Relaxed structures from a DFT study of an ordered monolayer of the amine C6H7N (R-NH2 → RNH2*, R = phenyl) on bare Cu(111)

They can include metastable forms, forms that only their symmetry keeps from distorting, and reference structures, such as a clean host or a free molecule. Many lattices were held, and may come from another functional. Learned potentials proposed many of the starting structures, and made any amorphous part.

A slab (12 C, 28 Cu, 14 H and 2 N atoms), relaxed in rev-vdW-DF2 with the first 14 atoms held:
56
Lattice="5.035 4.3604 0 -6.2938 2.1802 0 0 0 30" pbc="T T F"
Cu -2.518 1.453 1
Cu 0 1.453 1
Cu -3.776 3.634 1
Cu -1.259 3.634 1
Cu 1.259 3.634 1
Cu 3.776 3.634 1
Cu 0 5.814 1
Cu -1.259 0.727 3.055
Cu -5.035 2.907 3.055
Cu -2.518 2.907 3.055
Cu 0 2.907 3.055
Cu 2.517 2.907 3.055
Cu -1.259 5.087 3.055
Cu 1.259 5.087 3.055
Cu 1.263 2.163 5.111
Cu -2.521 4.348 5.124
Cu 0.004 4.348 5.121
Cu -1.255 6.526 5.124
Cu -3.755 2.156 5.182
Cu -1.27 2.16 5.174
Cu 2.526 4.37 5.176
Cu 0.025 1.425 7.197
Cu -3.773 3.635 7.219
Cu -1.25 3.635 7.198
Cu 1.25 3.602 7.178
Cu 3.789 3.601 7.218
Cu -0.009 5.797 7.219
Cu -2.523 1.431 7.452
H 1.178 3.841 9.411
N -2.264 1.633 9.58
H -1.301 1.258 9.714
H -2.191 2.652 9.702
H -1.267 5.866 10.09
C 1.221 4.269 10.42
C 1.974 5.418 10.647
H -5.358 2.74 10.69
N 0.021 0.108 10.751
H -0.068 2.771 11.272
C 0.531 3.663 11.471
H -2.805 4.618 11.455
C -3 1.597 11.939
H -2.379 2.476 12.13
C 4.663 4.143 12.061
C -2.459 5.218 12.303
C 0.608 4.187 12.761
H 0.688 1.43 12.971
C 1.361 5.338 12.991
C 0.035 0.572 13.148
H 0.067 3.715 13.584
C -2.836 4.892 13.603
H -3.472 4.019 13.775
H -3.599 1.39 14
C -0.354 0.246 14.445
C 3.881 3.486 14.687
H -0.016 0.869 15.278
H 3.583 3.226 15.704

A slab (12 C, 28 Cu, 14 H and 2 N atoms), relaxed in rev-vdW-DF2 with the first 14 atoms held:
56
Lattice="-6.2938 6.5407 0 -3.7763 -2.1802 0 0 0 30" pbc="T T F"
Cu -3.776 -0.727 1
Cu -1.259 -0.727 1
Cu -5.035 1.453 1
Cu -2.518 1.453 1
Cu -8.811 3.634 1
Cu -6.294 3.634 1
Cu -3.776 3.634 1
Cu -2.518 -1.453 3.055
Cu -6.294 0.727 3.055
Cu -3.776 0.727 3.055
Cu -1.259 0.727 3.055
Cu -7.553 2.907 3.055
Cu -5.035 2.907 3.055
Cu -6.294 5.087 3.055
Cu -2.5 -0.015 5.127
Cu -7.545 4.349 5.137
Cu -5.026 4.357 5.131
Cu -6.284 6.526 5.135
Cu -5.017 0.011 5.164
Cu -6.265 2.167 5.163
Cu -3.773 2.167 5.164
Cu -3.742 -0.763 7.209
Cu -2.493 1.415 7.181
Cu -6.291 3.647 7.221
Cu -3.777 3.642 7.187
Cu -7.535 5.799 7.249
Cu -8.795 3.62 7.254
Cu -5.035 1.43 7.375
N -4.877 1.612 9.545
H -3.873 1.404 9.645
H -4.993 2.622 9.685
H -4.762 -1.024 9.928
C -5.639 0.871 10.489
C -1.674 1.667 10.611
H -6.68 2.602 11.223
C -6.558 1.519 11.321
H -8.403 3.898 11.489
C -2.359 0.961 11.604
H -2.206 -0.117 11.705
H -3.681 -2.099 11.752
N -9.182 3.937 12.144
C -3.468 2.987 12.306
C -3.246 1.617 12.464
H -4.168 3.514 12.961
H -3.77 1.054 13.239
H -6.828 3.541 13.37
C -8.86 4.287 13.464
H -0.74 0.767 13.889
C -7.603 3.973 14.008
C -3.525 -1.644 14.291
C -7.326 4.239 15.347
C -3.235 -1.376 15.627
H -6.335 4.006 15.745
C -8.287 4.832 16.17
H -4.003 -0.914 16.254
H -8.062 5.046 17.216

A slab (12 C, 28 Cu, 14 H and 2 N atoms), relaxed in rev-vdW-DF2 with the first 14 atoms held:
56
Lattice="-6.2938 6.5407 0 -3.7763 -2.1802 0 0 0 30" pbc="T T F"
Cu -3.776 -0.727 1
Cu -1.259 -0.727 1
Cu -5.035 1.453 1
Cu -2.518 1.453 1
Cu -8.811 3.634 1
Cu -6.294 3.634 1
Cu -3.776 3.634 1
Cu -2.518 -1.453 3.055
Cu -6.294 0.727 3.055
Cu -3.776 0.727 3.055
Cu -1.259 0.727 3.055
Cu -7.553 2.907 3.055
Cu -5.035 2.907 3.055
Cu -6.294 5.087 3.055
Cu -5.028 -0.01 5.133
Cu -2.509 -0.006 5.138
Cu -3.761 2.168 5.125
Cu -10.059 4.36 5.129
Cu -6.279 2.19 5.162
Cu -7.524 4.348 5.165
Cu -5.034 4.346 5.164
Cu -3.761 -0.733 7.235
Cu -1.249 -0.711 7.216
Cu -5.002 1.419 7.213
Cu -8.808 3.636 7.186
Cu -3.756 3.596 7.184
Cu -2.503 1.448 7.25
Cu -6.273 3.628 7.386
H -7.244 2.762 9.588
N -6.384 3.325 9.596
H -8.352 5.097 9.696
H -5.601 2.694 9.794
C -6.476 4.407 10.522
C -7.577 5.267 10.452
H -2.293 0.412 11.297
C -1.41 -0.23 11.365
H -4.605 3.967 11.543
C -5.487 4.618 11.492
H -5.566 0.3 11.894
H -5.497 1.959 12.148
N -6.048 1.111 12.282
C -0.443 -0.031 12.356
C -5.626 5.665 12.407
H -4.326 -1.41 13.092
H -8.631 3.636 13.165
H -2.943 0.987 13.503
C -6.499 0.962 13.606
H -6.379 3.078 14.033
C -3.055 1.879 14.125
C -6.668 2.095 14.419
C -3.528 1.758 15.432
C -7.146 1.962 15.721
H -3.792 0.769 15.816
C -3.687 2.885 16.24
H -7.255 2.855 16.342
H -4.064 2.784 17.258

A slab (12 C, 32 Cu, 14 H and 2 N atoms), relaxed in rev-vdW-DF2 with the first 16 atoms held:
60
Lattice="-5.035 8.7209 0 -3.7763 -2.1802 0 0 0 30" pbc="T T F"
Cu -3.776 -0.727 1
Cu -1.259 -0.727 1
Cu -5.035 1.453 1
Cu -2.518 1.453 1
Cu -6.294 3.634 1
Cu -3.776 3.634 1
Cu -7.552 5.814 1
Cu -5.035 5.814 1
Cu -2.518 -1.454 3.055
Cu -3.776 0.727 3.055
Cu -1.259 0.727 3.055
Cu -5.035 2.907 3.055
Cu -2.517 2.907 3.055
Cu -6.294 5.087 3.055
Cu -3.776 5.087 3.055
Cu -5.035 7.267 3.055
Cu -2.524 -0.006 5.126
Cu -5.048 4.356 5.132
Cu -6.309 6.53 5.138
Cu -3.791 6.531 5.136
Cu -5.047 8.709 5.13
Cu -3.809 2.166 5.184
Cu -1.271 2.199 5.167
Cu -2.515 4.345 5.18
Cu -3.778 -0.755 7.179
Cu -2.524 1.431 7.178
Cu -3.81 3.645 7.201
Cu -6.316 3.652 7.214
Cu -7.566 5.806 7.241
Cu -5.055 5.815 7.226
Cu -6.296 7.978 7.217
Cu -5.051 1.455 7.45
H -3.086 -0.244 9.426
N -5.249 1.315 9.619
H -1.925 2.57 9.65
H -3.888 6.115 9.657
H -5.953 2.016 9.915
C -3.045 0.457 10.269
C -4.115 1.332 10.493
H -4.422 4.777 10.503
N -3.762 5.558 10.511
H -7.122 6.012 10.721
H -1.102 -0.218 10.92
C -1.939 0.457 11.121
C -4.072 2.198 11.592
C -7.3 5.511 11.681
C -3.778 6.309 11.702
H -4.932 2.844 11.797
C -1.899 1.317 12.222
C -2.97 2.182 12.452
H -7.079 7.309 12.843
H -1.031 1.316 12.886
C -4.009 5.684 12.938
C -7.283 6.238 12.872
H -4.254 4.621 12.966
H -2.945 2.856 13.312
C -7.513 5.611 14.098
C -3.986 6.418 14.121
H -7.492 6.189 15.024
H -4.189 5.91 15.067

A slab (12 C, 32 Cu, 14 H and 2 N atoms), relaxed in rev-vdW-DF2 with the first 16 atoms held:
60
Lattice="0 8.7209 0 -5.035 0 0 0 0 30" pbc="T T F"
Cu -2.518 1.453 1
Cu 0 1.453 1
Cu -3.776 3.634 1
Cu -1.259 3.634 1
Cu -2.518 5.814 1
Cu 0 5.814 1
Cu -3.776 7.994 1
Cu -1.259 7.994 1
Cu -3.776 0.727 3.055
Cu -1.259 0.727 3.055
Cu -2.518 2.907 3.055
Cu 0 2.907 3.055
Cu -3.776 5.087 3.055
Cu -1.259 5.087 3.055
Cu -2.518 7.267 3.055
Cu 0 7.267 3.055
Cu -3.777 2.162 5.12
Cu -1.26 2.16 5.121
Cu -2.518 4.343 5.118
Cu -2.518 8.701 5.125
Cu -0.001 8.702 5.122
Cu -0.001 4.362 5.172
Cu -3.793 6.516 5.167
Cu -1.243 6.515 5.166
Cu -2.521 1.423 7.228
Cu -0.001 1.425 7.195
Cu -3.764 3.586 7.193
Cu -1.27 3.582 7.189
Cu -2.516 5.768 7.173
Cu -3.777 7.982 7.199
Cu -1.259 7.984 7.196
Cu -5.025 5.791 7.453
H -2.181 7.082 9.352
H -0.681 4.677 9.607
N -0.049 5.491 9.632
H -4.351 1.828 9.665
H -4.173 5.117 9.928
H -2.513 3.29 10.253
C -1.662 7.218 10.311
N -4.804 1.982 10.568
C -0.518 6.466 10.588
H -0.463 1.28 10.821
H -3.048 8.71 11.014
C -2.152 8.13 11.246
C -2.897 3.3 11.282
C -4.069 2.574 11.578
C -4.893 6.635 11.811
H -4.01 6.033 12.043
H -1.306 4.53 12.051
C -2.217 3.982 12.289
C -1.507 8.286 12.476
C -0.355 7.543 12.75
C -4.503 2.523 12.919
H -1.909 0.266 13.214
H -0.371 1.965 13.165
C -2.671 3.958 13.611
H -4.87 7.663 13.703
C -3.813 3.211 13.915
H -2.126 4.495 14.39
H -4.181 3.165 14.943

A slab (12 C, 32 Cu, 14 H and 2 N atoms), relaxed in rev-vdW-DF2 with the first 16 atoms held:
60
Lattice="-5.035 8.7209 0 -3.7763 -2.1802 0 0 0 30" pbc="T T F"
Cu -3.776 -0.727 1
Cu -1.259 -0.727 1
Cu -5.035 1.453 1
Cu -2.518 1.453 1
Cu -6.294 3.634 1
Cu -3.776 3.634 1
Cu -7.552 5.814 1
Cu -5.035 5.814 1
Cu -2.518 -1.454 3.055
Cu -3.776 0.727 3.055
Cu -1.259 0.727 3.055
Cu -5.035 2.907 3.055
Cu -2.517 2.907 3.055
Cu -6.294 5.087 3.055
Cu -3.776 5.087 3.055
Cu -5.035 7.267 3.055
Cu -2.53 -0.012 5.113
Cu -0.014 -0.008 5.116
Cu -3.805 2.168 5.162
Cu -1.27 2.188 5.158
Cu -2.517 4.342 5.166
Cu -5.05 4.366 5.159
Cu -6.293 6.525 5.156
Cu -3.798 6.521 5.158
Cu -3.775 -0.754 7.199
Cu -1.279 -0.719 7.199
Cu -2.536 1.419 7.168
Cu -6.31 3.626 7.214
Cu -3.796 3.623 7.206
Cu -7.584 5.81 7.181
Cu -5.039 5.806 7.347
Cu -5.043 1.448 7.38
H -1.413 2.084 9.399
H -6.359 6.605 9.42
N -5.324 0.873 9.71
H -2.555 3.219 9.791
N -5.67 5.953 9.812
H -6.098 5.027 9.881
H -2.853 0.064 10.348
H -5.123 8.49 10.473
C -4.636 1.151 10.915
C -5.106 6.396 11.023
C -3.343 0.651 11.134
C -4.876 7.762 11.255
H -6.263 2.296 11.747
H -4.955 4.41 11.844
C -5.252 1.916 11.912
C -4.769 5.472 12.019
C -2.704 0.889 12.351
H -1.7 0.492 12.515
C -8.131 6.002 12.479
H -2.929 -1.654 12.651
C -4.609 2.141 13.128
C -4.253 5.901 13.241
C -3.334 1.622 13.359
C -7.827 5.08 13.484
H -5.119 2.722 13.902
H -4.018 5.16 14.01
H -2.825 1.798 14.309
H -7.422 5.423 14.438

A slab (6 C, 20 Cu, 7 H and 1 N atoms), relaxed in rev-vdW-DF2 with the first 10 atoms held:
34
Lattice="-5.035 4.3604 0 -3.7763 -2.1802 0 0 0 30" pbc="T T F"
Cu -3.776 -0.727 1
Cu -1.259 -0.727 1
Cu -7.552 1.453 1
Cu -5.035 1.453 1
Cu -2.518 1.453 1
Cu -2.518 -1.453 3.055
Cu -6.294 0.727 3.055
Cu -3.776 0.727 3.055
Cu -1.259 0.727 3.055
Cu -5.035 2.907 3.055
Cu -6.299 2.165 5.118
Cu -5.037 4.334 5.118
Cu -5.051 -0.028 5.159
Cu -2.519 -0.003 5.16
Cu -3.765 2.154 5.157
Cu -3.775 -0.774 7.181
Cu -7.559 1.444 7.217
Cu -5.051 1.437 7.181
Cu -6.282 3.592 7.218
Cu -2.511 1.429 7.371
N -2.808 1.268 9.595
H -3.745 1.683 9.644
H -2.911 0.25 9.656
C -5.721 -0.402 10.588
H -0.754 -0.022 10.694
H -6.701 1.523 10.659
C -4.682 -1.195 11.098
C -5.902 0.901 11.079
C -3.878 -0.71 12.132
C -5.092 1.374 12.113
H -3.08 -1.34 12.536
H -5.251 2.384 12.502
C -4.084 0.57 12.654
H -3.447 0.95 13.455

A slab (6 C, 20 Cu, 7 H and 1 N atoms), relaxed in rev-vdW-DF2 with the first 10 atoms held:
34
Lattice="-5.035 4.3604 0 -3.7763 -2.1802 0 0 0 30" pbc="T T F"
Cu -3.776 -0.727 1
Cu -1.259 -0.727 1
Cu -7.552 1.453 1
Cu -5.035 1.453 1
Cu -2.518 1.453 1
Cu -2.518 -1.453 3.055
Cu -6.294 0.727 3.055
Cu -3.776 0.727 3.055
Cu -1.259 0.727 3.055
Cu -5.035 2.907 3.055
Cu -2.519 -0.021 5.118
Cu -5.039 4.345 5.118
Cu -5.038 -0.002 5.162
Cu -6.282 2.155 5.161
Cu -3.794 2.154 5.163
Cu -3.765 -0.766 7.208
Cu -7.566 1.437 7.191
Cu -2.52 1.41 7.187
Cu -6.3 3.627 7.213
Cu -5.032 1.434 7.39
H -6.252 1.002 9.623
N -5.236 1.15 9.644
H -4.78 0.239 9.756
H -6.351 3.524 10.038
C -4.852 2.089 10.635
C -5.535 3.31 10.736
H -3.254 0.865 11.426
C -3.79 1.817 11.509
C -5.182 4.222 11.729
H -4.474 -1.376 11.815
C -3.441 2.741 12.497
C -7.916 1.763 12.619
H -6.393 0.337 13.18
H -7.641 2.483 13.392

A slab (6 C, 20 Cu, 7 H and 1 N atoms), relaxed in rev-vdW-DF2 with the first 10 atoms held:
34
Lattice="-5.035 4.3604 0 -3.7763 -2.1802 0 0 0 30" pbc="T T F"
Cu -3.776 -0.727 1
Cu -1.259 -0.727 1
Cu -7.552 1.453 1
Cu -5.035 1.453 1
Cu -2.518 1.453 1
Cu -2.518 -1.453 3.055
Cu -6.294 0.727 3.055
Cu -3.776 0.727 3.055
Cu -1.259 0.727 3.055
Cu -5.035 2.907 3.055
Cu -2.521 -0.022 5.119
Cu -5.04 4.342 5.12
Cu -5.036 -0.002 5.161
Cu -6.282 2.154 5.164
Cu -3.793 2.152 5.16
Cu -3.768 -0.77 7.211
Cu -7.564 1.435 7.189
Cu -2.51 1.413 7.186
Cu -6.304 3.62 7.212
Cu -5.052 1.418 7.389
N -4.694 1.488 9.649
H -4.032 2.271 9.606
H -4.163 0.623 9.787
H -6.116 3.704 9.972
C -5.702 1.688 10.627
C -6.378 2.916 10.688
H -5.51 -0.289 11.481
C -6.041 0.668 11.527
C -2.317 -1.237 11.662
H -2.827 -0.269 11.715
C -7.024 0.884 12.496
C -7.679 2.116 12.575
H -3.503 2.265 13.197
H -8.447 2.282 13.333
